Relaxed structures: Cmcm BaPd(111) on Pnma TlAgTe(100)

2 cells of BaPd(111) on 2 of TlAgTe(100), with [11-2] along [001]; the film is strained by +0.4% and −2.4% in the plane and +1.4% along its normal. The learned potential PET-MAD placed the film on the substrate, for up to three pairs of terminations. DFT then relaxed up to 6 Å on each side of the interface, with the rest of the substrate held and the rest of the film rigid, and the same atoms of each slab alone.

The interface (24 Ag, 16 Ba, 16 Pd, 24 Te and 24 Tl atoms), relaxed in r2SCAN+rVV10:
104
Lattice="0 7.8303 0 -9.7517 0 0 0 0 50.4" pbc="T T F"
Tl -6.095 6.423 6.818
Tl -1.22 6.423 6.818
Te -6.093 3.125 7.798
Te -1.217 3.125 7.798
Ag -8.53 4.344 8.299
Ag -3.654 4.344 8.299
Te -8.531 7.063 9.094
Te -3.655 7.063 9.094
Ag -6.092 0.798 9.346
Ag -1.216 0.798 9.346
Tl -8.524 2.49 10.69
Tl -3.649 2.49 10.69
Tl -6.092 5.238 10.825
Tl -1.217 5.238 10.825
Ag -8.533 7.191 12.152
Ag -3.657 7.191 12.152
Te -6.095 0.816 12.34
Te -1.219 0.816 12.34
Te -8.533 4.731 13.475
Te -3.657 4.731 13.475
Ag -6.095 3.276 13.664
Ag -1.219 3.276 13.664
Tl -8.533 1.366 14.98
Tl -3.657 1.366 14.98
Tl -6.095 6.464 15.198
Tl -1.219 6.464 15.198
Ag -8.533 4.554 16.515
Ag -3.657 4.554 16.515
Te -6.095 3.099 16.703
Te -1.219 3.099 16.703
Te -8.533 7.014 17.838
Te -3.657 7.014 17.838
Ag -6.095 0.639 18.026
Ag -1.219 0.639 18.026
Tl -8.533 2.549 19.343
Tl -3.657 2.549 19.343
Tl -6.095 5.281 19.56
Tl -1.219 5.281 19.56
Ag -8.533 7.191 20.877
Ag -3.657 7.191 20.877
Te -6.095 0.816 21.065
Te -1.219 0.816 21.065
Te -8.533 4.731 22.2
Te -3.657 4.731 22.2
Ag -6.095 3.276 22.388
Ag -1.219 3.276 22.388
Tl -8.533 1.366 23.705
Tl -3.657 1.366 23.705
Tl -6.095 6.464 23.923
Tl -1.219 6.464 23.923
Ag -8.533 4.554 25.239
Ag -3.657 4.554 25.239
Te -6.095 3.099 25.428
Te -1.219 3.099 25.428
Te -8.533 7.014 26.563
Te -3.657 7.014 26.563
Ag -6.095 0.639 26.751
Ag -1.219 0.639 26.751
Tl -8.508 2.586 28.034
Tl -3.634 2.608 28.06
Tl -6.046 5.368 28.125
Tl -1.249 5.351 28.195
Ag -8.554 6.974 29.519
Ag -3.565 7.192 29.596
Te -6.087 0.728 29.668
Te -1.141 0.873 29.834
Ag -5.94 3.459 30.323
Ag -1.358 3.61 30.616
Te -8.494 4.672 31.163
Te -3.737 5.011 31.434
Tl -3.628 1.768 31.782
Tl -8.177 0.924 31.986
Ba -1.293 6.953 32.965
Pd -8.164 6.156 33.406
Ba -6.202 3.397 33.741
Ba -0.537 3.308 34.177
Ba -5.3 7.187 34.205
Pd -3.401 4.53 34.344
Pd -2.893 1.323 34.389
Pd -8.331 0.787 34.697
Pd -0.823 0.99 36.264
Pd -5.485 4.898 36.415
Ba -8.432 6.23 36.768
Ba -3.627 2.443 36.99
Ba -2.641 6.277 37.215
Ba -7.564 2.275 37.444
Pd -0.701 3.59 37.525
Pd -5.607 7.511 37.556
Pd -2.664 3.778 39.62
Pd -7.54 7.694 39.62
Ba -0.693 1.19 39.847
Ba -5.569 5.105 39.847
Ba -4.679 1.143 40.417
Ba -9.554 5.059 40.417
Pd -7.579 2.485 40.767
Pd -2.703 6.4 40.767
Pd -9.659 2.608 42.674
Pd -4.783 6.523 42.674
Ba -7.668 0.061 42.94
Ba -2.792 3.976 42.94
Pd -4.814 1.47 43.423
Pd -9.69 5.385 43.423
Ba -1.97 0.035 43.667
Ba -6.846 3.95 43.667

The strained slab of Cmcm BaPd(111) alone (16 Ba and 16 Pd atoms), relaxed in r2SCAN+rVV10:
32
Lattice="0 7.8303 0 -9.7517 0 0 0 0 24" pbc="T T F"
Ba -6.196 3.498 6.918
Ba -1.324 7.408 6.92
Pd -3.367 2.093 7.167
Pd -8.244 6.009 7.167
Ba -0.512 3.465 7.681
Ba -5.391 7.384 7.684
Pd -8.283 0.919 7.954
Pd -3.406 4.835 7.953
Pd -0.604 0.987 9.868
Pd -5.479 4.902 9.865
Ba -3.49 2.363 10.171
Ba -8.367 6.277 10.171
Ba -7.489 2.326 10.77
Ba -2.614 6.241 10.771
Pd -0.648 3.654 10.968
Pd -5.524 7.568 10.968
Pd -2.611 3.803 13.018
Pd -7.487 7.719 13.018
Ba -0.64 1.215 13.245
Ba -5.516 5.13 13.245
Ba -4.625 1.169 13.815
Ba -9.501 5.084 13.815
Pd -7.526 2.51 14.165
Pd -2.65 6.425 14.165
Pd -9.606 2.633 16.072
Pd -4.73 6.548 16.072
Ba -7.615 0.086 16.338
Ba -2.739 4.001 16.338
Pd -4.761 1.495 16.821
Pd -9.637 5.41 16.821
Ba -1.917 0.06 17.064
Ba -6.793 3.975 17.064

The interface (24 Ag, 16 Ba, 16 Pd, 24 Te and 24 Tl atoms), relaxed in r2SCAN+rVV10:
104
Lattice="0 7.8303 0 -9.7517 0 0 0 0 50.4" pbc="T T F"
Tl -8.525 1.157 6.593
Tl -3.649 1.157 6.593
Te -6.09 3.034 7.878
Te -1.214 3.034 7.878
Ag -8.526 4.355 8.276
Ag -3.65 4.355 8.276
Te -8.536 6.974 9.154
Te -3.66 6.974 9.154
Ag -6.098 0.621 9.311
Ag -1.222 0.621 9.311
Tl -8.527 2.476 10.789
Tl -3.651 2.476 10.789
Tl -6.095 5.265 10.831
Tl -1.219 5.265 10.831
Ag -8.533 7.191 12.195
Ag -3.657 7.191 12.195
Te -6.095 0.816 12.384
Te -1.219 0.816 12.384
Te -8.533 4.731 13.519
Te -3.657 4.731 13.519
Ag -6.095 3.276 13.707
Ag -1.219 3.276 13.707
Tl -8.533 1.366 15.024
Tl -3.657 1.366 15.024
Tl -6.095 6.464 15.241
Tl -1.219 6.464 15.241
Ag -8.533 4.554 16.558
Ag -3.657 4.554 16.558
Te -6.095 3.099 16.746
Te -1.219 3.099 16.746
Te -8.533 7.014 17.881
Te -3.657 7.014 17.881
Ag -6.095 0.639 18.069
Ag -1.219 0.639 18.069
Tl -8.533 2.549 19.386
Tl -3.657 2.549 19.386
Tl -6.095 5.281 19.603
Tl -1.219 5.281 19.603
Ag -8.533 7.191 20.92
Ag -3.657 7.191 20.92
Te -6.095 0.816 21.108
Te -1.219 0.816 21.108
Te -8.533 4.731 22.243
Te -3.657 4.731 22.243
Ag -6.095 3.276 22.432
Ag -1.219 3.276 22.432
Tl -8.533 1.366 23.748
Tl -3.657 1.366 23.748
Tl -6.095 6.464 23.966
Tl -1.219 6.464 23.966
Ag -8.533 4.554 25.282
Ag -3.657 4.554 25.282
Te -6.095 3.099 25.471
Te -1.219 3.099 25.471
Te -8.533 7.014 26.606
Te -3.657 7.014 26.606
Ag -6.095 0.639 26.794
Ag -1.219 0.639 26.794
Tl -8.464 2.474 27.956
Tl -3.756 2.544 28.049
Tl -1.247 5.185 28.233
Tl -6.09 5.299 28.332
Ag -3.62 7.23 29.607
Ag -8.553 7.304 29.66
Te -1.252 1.099 29.8
Te -6.071 0.886 29.985
Te -8.601 4.541 30.59
Te -3.619 4.614 30.86
Ag -6.223 3.29 31.441
Tl -1.126 6.496 31.642
Ag -0.364 2.542 32.162
Tl -5.899 6.242 32.212
Ba -3.562 1.526 32.85
Pd -0.788 0.255 33.818
Ba -8.666 5.166 34.022
Pd -5.68 3.82 34.055
Ba -7.594 1.25 34.26
Ba -2.923 5.309 34.452
Pd -1.055 2.768 34.784
Pd -5.795 6.584 34.938
Pd -2.951 2.986 36.696
Pd -7.803 6.792 36.8
Ba -0.952 0.342 36.928
Ba -5.837 4.211 37.091
Ba -4.894 0.351 37.515
Pd -7.878 1.62 37.743
Ba -0.087 4.193 37.679
Pd -2.976 5.573 37.805
Pd -0.07 1.755 39.839
Pd -4.945 5.67 39.839
Ba -2.974 3.082 40.066
Ba -7.85 6.997 40.066
Ba -6.96 3.035 40.635
Ba -2.084 6.951 40.635
Pd -4.985 0.462 40.986
Pd -0.109 4.377 40.986
Pd -7.065 0.585 42.893
Pd -2.189 4.5 42.893
Ba -0.198 1.953 43.159
Ba -5.074 5.868 43.159
Pd -7.095 3.362 43.642
Pd -2.22 7.277 43.642
Ba -4.252 1.927 43.885
Ba -9.127 5.842 43.885
